Relaxed structures: amorphous B50Si39Al11 oxynitride with 34% N

A learned potential made each cell by melting and quenching, and DFT then relaxed it at 0 K.

A cell of the glass, with its volume free (Al4B20N20O38Si16), relaxed in r2SCAN+rVV10:
98
Lattice="10.6452 0 0 0 10.6452 0 0 0 10.6452" pbc="T T T"
O 5.937 6.799 0.018
Si 10.632 4.884 0.199
O 8.757 7.409 0.175
B 9.714 8.213 0.199
O 9.024 4.622 0.295
N 10.53 9.289 0.302
B 7.179 10.503 0.372
N 8.578 0.273 0.458
O 0.777 3.563 0.632
O 3.115 3.201 0.733
B 4.962 7.142 0.746
Si 4.485 2.367 1.019
B 1.817 2.789 1.023
Si 2.624 0.242 1.112
O 4.161 0.766 1.066
B 9.698 10.306 1.204
O 0.29 6.016 1.322
B 8.291 4.367 1.404
O 6.939 4.531 1.359
O 6.564 9.761 1.366
N 3.928 7.31 1.523
N 1.631 1.514 1.663
B 1.322 6.443 2.072
B 3.695 6.102 2.246
O 5.214 2.824 2.397
O 2.394 5.67 2.445
O 1.211 7.77 2.388
O 8.932 3.998 2.585
Si 5.928 4.274 2.622
N 9.987 10.443 2.555
O 4.732 5.335 2.75
N 2.394 9.93 2.693
Al 0.915 0.573 3.036
Si 6.462 9.812 2.999
B 2.056 8.52 3.089
O 7.284 0.419 3.565
O 7.209 8.486 3.613
O 4.969 9.76 3.585
B 8.384 4.193 3.836
Al 8.904 0.021 3.957
N 6.967 4.412 3.977
Si 3.475 9.794 4.134
O 8.935 6.856 4.441
N 2.68 8.25 4.394
O 0.694 0.959 4.706
O 0.792 6.316 4.747
Si 7.555 7.581 4.912
N 9.341 4.282 4.984
B 6.414 5.071 5.173
Si 9.966 5.863 5.183
O 3.262 0.278 5.259
O 6.444 6.437 5.261
O 3.157 5.51 5.373
Si 2.195 6.892 5.422
O 5.288 1.709 5.741
N 9.311 10.335 5.688
O 7.769 2.416 5.911
Si 0.026 0.634 6.148
B 2.649 4.431 6.068
O 5.931 4.318 6.195
Si 3.776 1.484 6.263
N 2.984 2.979 6.353
Si 9.078 3.259 6.37
N 7.722 8.487 6.351
Si 6.291 2.737 6.464
B 8.236 9.852 6.532
N 10.189 2.128 6.923
O 9.825 6.129 6.851
N 1.54 4.535 6.994
N 1.754 7.241 7.035
B 2.023 3.288 7.436
N 1.001 0.252 7.601
O 8.665 4.232 7.628
B 8.656 5.589 7.584
O 7.724 10.625 7.567
B 7.526 7.87 7.658
O 3.683 0.893 7.806
Al 0.759 5.906 7.817
O 3.052 9.084 7.91
O 6.152 2.502 8.036
B 2.017 8.201 8
N 7.74 6.484 8.093
Si 0.364 1.693 8.349
Si 2.536 10.548 8.389
O 1.66 2.648 8.607
B 7.069 10.049 8.679
N 7.139 8.659 8.789
O 1.128 8.298 9.123
O 0.278 5.492 9.401
Si 6.528 1.926 9.473
N 6.508 0.232 9.739
O 10.264 1.42 9.747
O 8.092 2.303 9.786
Al 7.337 7.151 9.753
B 1.087 9.3 10.089
B 8.97 1.345 10.191
N 2.153 10.3 10.154
O 5.51 2.66 10.474

A cell of the glass, with its volume free (Al5B21N20O39Si15), relaxed in r2SCAN+rVV10:
100
Lattice="10.8269 0 0 0 10.8269 0 0 0 10.8269" pbc="T T T"
N 5.579 0.219 0.251
B 7.699 3.151 0.338
N 6.361 2.604 0.501
O 0.737 3.932 0.71
N 2.996 8.219 0.732
B 2.369 9.456 0.733
B 9.449 10.779 0.714
B 0.974 10.788 0.857
O 10.629 0.641 0.955
O 8.172 7.523 0.981
O 8.459 3.419 1.5
B 6.053 10.582 1.512
Al 2.498 6.526 1.623
O 9.044 9.938 1.715
B 1.441 3.76 1.845
O 6.459 9.301 1.815
N 2.105 10.539 1.767
O 4.087 2.273 1.97
Si 7.969 8.757 2.016
Si 5.689 2.251 2.067
Al 2.831 1.22 2.402
O 1.376 2.365 2.367
N 2.204 4.742 2.437
O 6.126 0.713 2.505
O 4.094 6.034 2.557
O 1.789 7.398 2.989
Si 8.128 3.132 3.101
B 3.414 4.84 3.091
N 6.407 3.312 3.165
O 8.753 1.661 3.426
B 0.552 2.065 3.475
B 4.723 6.83 3.539
O 8.308 8.289 3.54
N 0.122 0.703 3.79
B 2.527 8.154 3.778
B 9.495 0.608 3.902
O 4.075 4.196 4.108
N 5.916 6.204 4.098
N 3.986 7.962 4.064
O 2.731 0.932 4.2
Si 5.708 4.452 4.229
O 0.293 3.099 4.266
O 8.607 4.091 4.329
O 1.846 9.157 4.516
O 8.922 10.375 4.534
Si 1.436 10.68 4.474
B 8.815 9.017 4.599
B 6.763 6.901 5.092
B 0.681 3.614 5.478
O 6.271 8.12 5.555
O 6.393 4.159 5.66
N 7.958 6.32 5.729
Si 4.633 8.131 5.657
O 9.251 8.389 5.741
Si 7.978 4.591 5.777
O 10.796 4.753 5.785
Al 2.841 1.655 5.866
O 1.433 0.321 6.09
B 9.074 7.098 6.199
N 1.709 3.021 6.289
O 4.209 6.76 6.419
O 4 9.366 6.5
O 4.357 1.67 6.653
B 0.297 5.636 6.785
O 8.53 3.989 7.185
N 10.092 6.59 7.18
B 1.227 0.065 7.44
N 1.605 5.484 7.37
Al 2.874 6.663 7.437
Si 2.13 3.891 7.702
O 8.327 1.529 7.985
Si 4.81 2.484 7.99
O 3.722 3.73 8.038
O 6.245 3.217 8.083
Si 3.509 9.401 8.078
Si 7.824 3.028 8.324
N 2.368 10.628 8.265
N 0.143 0.028 8.366
N 2.738 7.969 8.603
Al 9.329 0.478 8.844
Si 9.764 6.593 8.859
O 1.417 3.581 9.135
N 4.846 9.587 9.109
B 1.263 10.404 9.238
N 4.931 1.413 9.328
O 8.206 6.186 9.344
O 9.558 8.111 9.543
B 5.536 8.398 9.622
B 5.068 -0.001 9.738
O 10.748 5.66 9.696
O 6.891 8.528 9.723
O 8.239 3.323 9.898
O 4.893 7.238 9.934
Si 3.21 7.326 10.131
Si 1.199 4.811 10.22
Si 8.11 7.596 10.184
O 8.75 0.113 10.406
B 5.675 1.596 10.562
N 2.464 5.868 10.629
N 1.375 9.981 10.557

A cell of the glass, with its volume free (Al4B20N20O40Si17), relaxed in r2SCAN+rVV10:
101
Lattice="10.5331 0 0 0 10.5331 0 0 0 10.5331" pbc="T T T"
O 2.508 4.155 0.002
B 4.224 0.846 0.09
O 4.253 5.683 0.35
B 7.123 6.597 0.416
Si 0.266 7.778 0.56
N 0.638 2.973 0.745
B 10.461 9.943 0.714
O 3.094 0.456 0.83
O 5.385 1.642 0.755
N 3.59 8.289 0.85
B 1.621 3.979 1.026
O 8.344 6.368 1.061
O 6.158 7.278 1.113
N 9.883 0.607 1.163
Si 4.568 6.949 1.328
Si 8.162 0.474 1.376
N 1.097 9.151 1.492
Si 2.808 9.618 1.665
N 7.501 1.952 1.93
Si 0.125 1.871 2.007
B 6.065 1.881 1.964
O 1.7 4.806 2.118
B 8.842 6.966 2.197
N 10.199 7.418 2.17
N 7.783 9.836 2.519
O 1.484 1.247 2.718
B 0.374 8.569 2.734
O 4.435 6.43 2.854
B 7.758 8.655 2.978
O 5.345 2.059 3.088
B 8.238 2.423 3.082
O 7.97 7.377 3.246
O 3.263 9.758 3.182
N 9.654 2.389 3.261
B 1.595 4.549 3.438
B 2.157 1.855 3.721
O 5.522 4.44 3.703
B 5.122 5.732 3.832
O 1.854 3.218 3.921
O 0.493 9.179 3.904
Si 5.975 2.965 4.332
B 3.653 10.468 4.317
N 7.662 2.682 4.383
O 1.294 5.331 4.479
N 3.049 1.239 4.64
O 5.347 6.43 4.989
Si 9.227 2.16 5.101
N 4.592 9.852 5.185
O 9.884 0.601 5.252
Si 0.031 9.695 5.395
Al 1.248 3.925 5.587
N 5.302 2.513 5.803
O 10.255 3.186 5.846
B 4.118 8.853 5.838
O 7.183 5.161 5.892
O 9.615 8.477 5.877
Si 3.652 2.145 6.037
B 6.264 6.178 5.961
O 9.424 5.884 6.15
O 2.692 3.419 6.366
O 1.32 9.578 6.424
O 3.429 8 6.545
B 8.352 5.19 6.642
O 8.254 1.888 6.783
Si 9.915 7.242 6.889
O 6.298 7.014 7.013
Al 6.548 2.405 7.131
Si 2.043 8.429 7.345
O 3.556 1.276 7.434
N 1.028 7.044 7.439
B 9.084 1.439 7.916
N 8.411 4.537 7.915
O 9.312 0.135 8.083
O 5.897 3.785 8.231
O 9.123 7.536 8.227
B 9.628 3.889 8.34
Si 6.316 7.53 8.534
O 6.389 1.353 8.596
B 3.058 1.745 8.605
N 7.025 9.04 8.619
N 9.636 2.486 8.748
N 0.417 4.416 8.676
Si 1.22 5.93 8.754
O 2.502 8.956 8.831
Al 8.855 9.164 8.838
O 1.737 1.86 8.866
O 2.848 5.77 8.919
Si 7.108 4.649 9.048
O 4.763 7.693 8.983
Si 6.392 10.385 9.34
Si 0.611 2.831 9.517
O 3.962 2.041 9.645
N 6.921 6.264 9.554
Al 5.737 2.637 9.75
Si 3.891 8.802 9.725
N 4.794 10.232 9.861
B 3.241 5.242 10.115
O 0.856 6.581 10.24
N 9.924 9.004 10.341
O 7.012 3.712 10.361
O 7.521 0.131 10.48

A cell of the glass, with its volume free (Al5B21N20O39Si15), relaxed in r2SCAN+rVV10:
100
Lattice="10.6418 0 0 0 10.6418 0 0 0 10.6418" pbc="T T T"
O 3.277 0.873 0.193
B 0.172 2.047 0.328
O 0.885 6.876 0.437
N 9.582 9.339 0.636
Al 0.643 8.688 0.74
O 7.159 3.522 0.862
N 5.266 9.814 0.944
B 5.303 8.395 0.983
N 2.146 4.82 1.059
B 1.96 6.203 1.08
Si 8.461 2.63 1.241
O 0.047 1.047 1.276
N 7.969 0.987 1.435
Si 9.394 0.096 1.668
Al 6.267 0.405 1.94
N 2.79 7.024 1.906
O 5.95 7.692 1.968
B 2.678 4.223 2.19
O 2.952 2.914 2.297
N 1.32 9.015 2.436
O 5.036 1.408 2.685
B 2.357 8.16 2.668
O 9.013 3.018 2.762
O 7.882 7.1 3.136
B 3.063 6.46 3.166
B 6.519 7.339 3.155
Si 3.624 1.839 3.296
N 9.567 10.166 3.289
O 9.644 5.187 3.386
N 2.917 5.083 3.48
O 2.431 0.786 3.665
Si 0.249 9.171 3.727
O 6.886 10.43 3.666
B 9.347 3.888 3.757
O 10.383 7.643 3.946
Si 9.15 6.593 3.997
O 3.003 7.652 3.978
O 4.714 9.822 4.242
O 5.78 7.211 4.298
Si 8.363 10.3 4.451
B 5.735 10.624 4.535
B 2.241 4.741 4.608
O 3.837 2.506 4.806
Al 4.505 8.233 4.852
O 0.957 9.802 5.047
O 9.499 3.563 5.09
Si 1.766 0.583 5.159
O 8.476 0.931 5.417
O 8.208 9.005 5.401
O 1.451 4.557 5.537
N 5.804 0.901 5.635
O 8.841 6.466 5.582
O 0.908 1.813 5.683
Si 4.266 1.542 6.07
N 3.055 0.33 6.309
Si 7.277 1.51 6.35
N 7.471 3.206 6.419
B 8.914 3.506 6.367
Si 8.677 7.838 6.438
O 4.022 8.388 6.495
Al 0.805 3.254 6.657
O 10.127 8.36 6.97
Si 3.147 9.518 7.175
O 6.867 5.304 7.344
O 4.354 2.435 7.405
N 9.813 3.58 7.513
B 6.891 3.953 7.521
O 7.509 7.577 7.498
B 6.594 6.578 7.734
O 2.159 3.38 7.77
N 7.246 1.02 7.947
B 0.42 8.254 7.944
N 1.718 8.936 7.968
B 3.362 2.929 8.257
O 5.419 6.9 8.319
B 6.407 1.903 8.795
N 6.524 3.331 8.786
O 3.666 9.84 8.886
B 6.99 0.068 9.003
O 0.047 7.514 9.058
Si 9.726 4.063 9.23
B 2.339 9.286 9.222
O 3.227 5.851 9.434
N 0.462 5.052 9.452
N 7.676 9.601 9.465
O 8.379 4.95 9.645
N 5.858 0.876 9.665
N 3.525 3.032 9.669
Si 4.702 6.415 9.694
Al 2.214 4.404 9.822
B 0.42 6.399 9.765
Si 6.915 4.336 10.118
Si 4.559 0.035 10.299
B 8.628 9.391 10.296
B 2.779 2.045 10.354
O 1.396 2.343 10.414
O 5.783 5.427 10.419
O 1.922 9.291 10.443
N 9.668 2.835 10.589
O 4.631 7.727 10.631

A cell of the glass, with its volume free (Al4B20N20O38Si16), relaxed in r2SCAN+rVV10:
98
Lattice="10.5141 0 0 0 10.5141 0 0 0 10.5141" pbc="T T T"
Si 7.948 5.869 0.02
O 4.381 6.313 0.332
O 6.704 1.791 0.43
B 10.191 7.55 0.355
N 1.727 2.312 0.689
Al 2.077 8.236 0.819
N 0.227 8.77 0.773
B 2.681 1.271 0.942
O 6.827 5.376 1.014
O 8.951 6.932 1.02
O 8.492 10.485 1.228
O 0.344 4.434 1.357
Si 5.274 5.511 1.412
O 3.723 8.799 1.373
Si 7.189 0.872 1.704
Si 9.78 9.684 1.884
Si 1.46 3.412 1.991
O 5.834 10.498 2.082
N 3.129 0.88 2.247
N 4.81 4.178 2.17
O 2.164 7.214 2.341
Si 4.262 10.099 2.281
O 2.454 4.631 2.571
O 5.21 6.978 2.64
Si 8.805 7.111 2.785
O 7.738 1.83 2.9
O 0.214 10.51 2.912
B 3.785 4.287 3.049
Si 3.648 7.663 2.977
N 9.097 8.667 3.095
O 9.868 6.02 3.309
O 7.375 6.581 3.263
B 2.32 1.233 3.417
N 1.48 2.401 3.381
B 6.28 7.295 3.589
Al 1.543 6.044 3.742
N 3.924 9.151 3.691
B 8.639 1.68 3.966
O 9.51 2.696 4.31
O 3.381 6.538 4.272
Al 9.831 9.832 4.328
O 3.902 4.268 4.451
B 9.87 5.214 4.481
O 2.474 0.543 4.598
O 6.178 8.154 4.597
O 8.689 0.545 4.671
Si 0.565 3.004 4.705
N 0.644 4.676 4.652
O 1.005 7.336 4.834
B 3.993 5.5 5.033
Si 3.451 9.859 5.131
O 8.729 5.111 5.251
O 10.402 9.291 5.932
O 1.131 2.412 6.126
Si 6.17 8.939 6.086
N 4.893 10.11 6.053
Si 1.154 8.188 6.157
O 2.552 8.995 6.181
N 4.518 5.654 6.324
O 3.754 1.622 6.471
O 7.527 9.66 6.476
B 8.7 5.126 6.621
B 4.397 0.545 7.025
Si 2.469 2.446 7.035
B 4.341 4.421 7.144
O 3.064 3.941 7.191
N 5.967 7.63 7.187
Al 9.067 9.375 7.197
O 9.918 5.398 7.257
B 4.877 6.677 7.28
N 7.452 5.156 7.384
B 10.021 6.745 7.537
N 8.865 7.57 7.545
N 0.868 7.369 7.656
O 5.362 3.815 7.836
Si 7.351 6.846 7.854
B 6.725 4.042 8.042
O 9.835 10.501 8.286
O 4.258 0.353 8.378
O 4.367 6.4 8.515
N 2.142 1.721 8.568
B 9.182 0.985 8.89
N 7.392 3.164 8.969
B 1.364 7.218 8.993
O 7.816 0.82 9.097
B 3.202 0.876 9.098
N 9.79 2.277 9.354
B 8.787 3.387 9.418
O 1.138 4.147 9.385
O 7.229 6.849 9.497
Si 1.023 2.519 9.61
B 7.16 1.883 9.663
B 3.792 6.79 9.684
N 2.567 7.527 9.711
N 9.03 4.667 10.023
N 0.308 6.656 9.976
Si 0.154 4.998 10.337
O 3.221 0.527 10.425

A cell of the glass, with its volume free (Al4B20N20O38Si16), relaxed in r2SCAN+rVV10:
98
Lattice="10.6789 0 0 0 10.6789 0 0 0 10.6789" pbc="T T T"
N 1.101 10.469 0.12
B 4.068 0.719 0.178
N 3.831 2.15 0.329
O 7.045 1.842 0.354
B 8.236 1.711 0.887
O 0.623 5.544 0.998
O 6.757 10.131 1.024
N 3.485 10.432 0.988
Si 6.639 8.509 1.089
B 2.136 9.95 1.059
N 1.242 2.028 1.207
N 9.369 1.292 1.263
O 8.082 7.948 1.542
Si 2.786 2.597 1.634
O 3.231 4.203 1.814
N 2.069 8.816 1.938
N 5.365 8.096 2.126
Si 10.668 1.463 2.274
Al 3.85 9.216 2.337
B 0.827 5.639 2.372
B 0.954 8.096 2.38
B 9.079 7.765 2.475
N 10.263 8.62 2.503
B 3.526 4.929 2.938
O 1.16 6.816 2.916
O 0.428 0.144 3.119
O 3.142 1.935 3.082
B 5.284 7.116 3.144
O 0.734 4.538 3.184
N 4.366 6.054 3.271
O 8.879 6.751 3.377
O 10.143 2.397 3.493
B 10.438 9.688 3.491
O 5.613 1.414 3.663
O 7.529 2.889 3.717
O 3.926 10.119 3.853
Si 4.037 1.012 4.074
B 6.33 2.408 4.236
B 1.593 4.162 4.22
N 2.882 4.757 4.244
O 6.054 7.277 4.404
B 3.518 6.017 4.521
B 8.233 3.643 4.621
Al 7.693 6.621 4.565
B 10.483 2.819 4.715
O 10.056 9.537 4.801
O 7.518 4.877 4.982
N 1.212 3.069 5.052
N 5.898 2.878 5.532
N 9.335 3.335 5.481
O 3.483 6.977 5.46
N 3.778 1.552 5.779
O 8.124 7.678 5.918
Al 5.1 7.111 6.057
B 5.219 1.767 6.228
Si 2.177 2.236 6.237
Si 6.451 4.305 6.224
Al 9.62 8.738 6.211
O 5.43 5.459 6.479
O 1.029 1.122 6.679
B 7.312 8.457 6.759
O 6.125 0.94 6.949
O 8.064 9.675 6.903
Si 9.036 3.189 7.203
O 10.368 7.613 7.249
N 6.105 8.078 7.314
N 9.056 1.448 7.487
N 7.491 3.929 7.504
Si 7.609 0.498 7.582
O 2.214 3.211 7.562
Si 0.024 0.928 7.95
N 10.167 3.931 8.3
O 0.056 10.032 8.279
Si 10.376 7.02 8.727
Si 1.098 3.35 8.767
O 4.191 7.445 8.836
Si 5.805 7.41 8.893
O 6.422 5.936 9.04
O 1.012 6.128 8.983
O 7.442 0.065 9.119
Si 6.812 4.372 9.067
O 9.15 6.053 9.121
B 9.231 4.698 9.183
O 2.206 8.607 9.244
N 0.705 1.764 9.303
N 5.436 3.531 9.415
B 3.062 7.589 9.572
Si 0.783 9.333 9.601
O 5.038 0.416 9.909
O 8.212 4.1 9.913
O 10.381 8.162 9.892
O 1.907 4.086 9.971
B 4.618 2.956 10.208
O 6.367 8.188 10.185
Si 6.551 0.381 10.415
Si 1.627 5.624 10.406
B 0.995 1.223 10.625
O 2.845 6.666 10.595
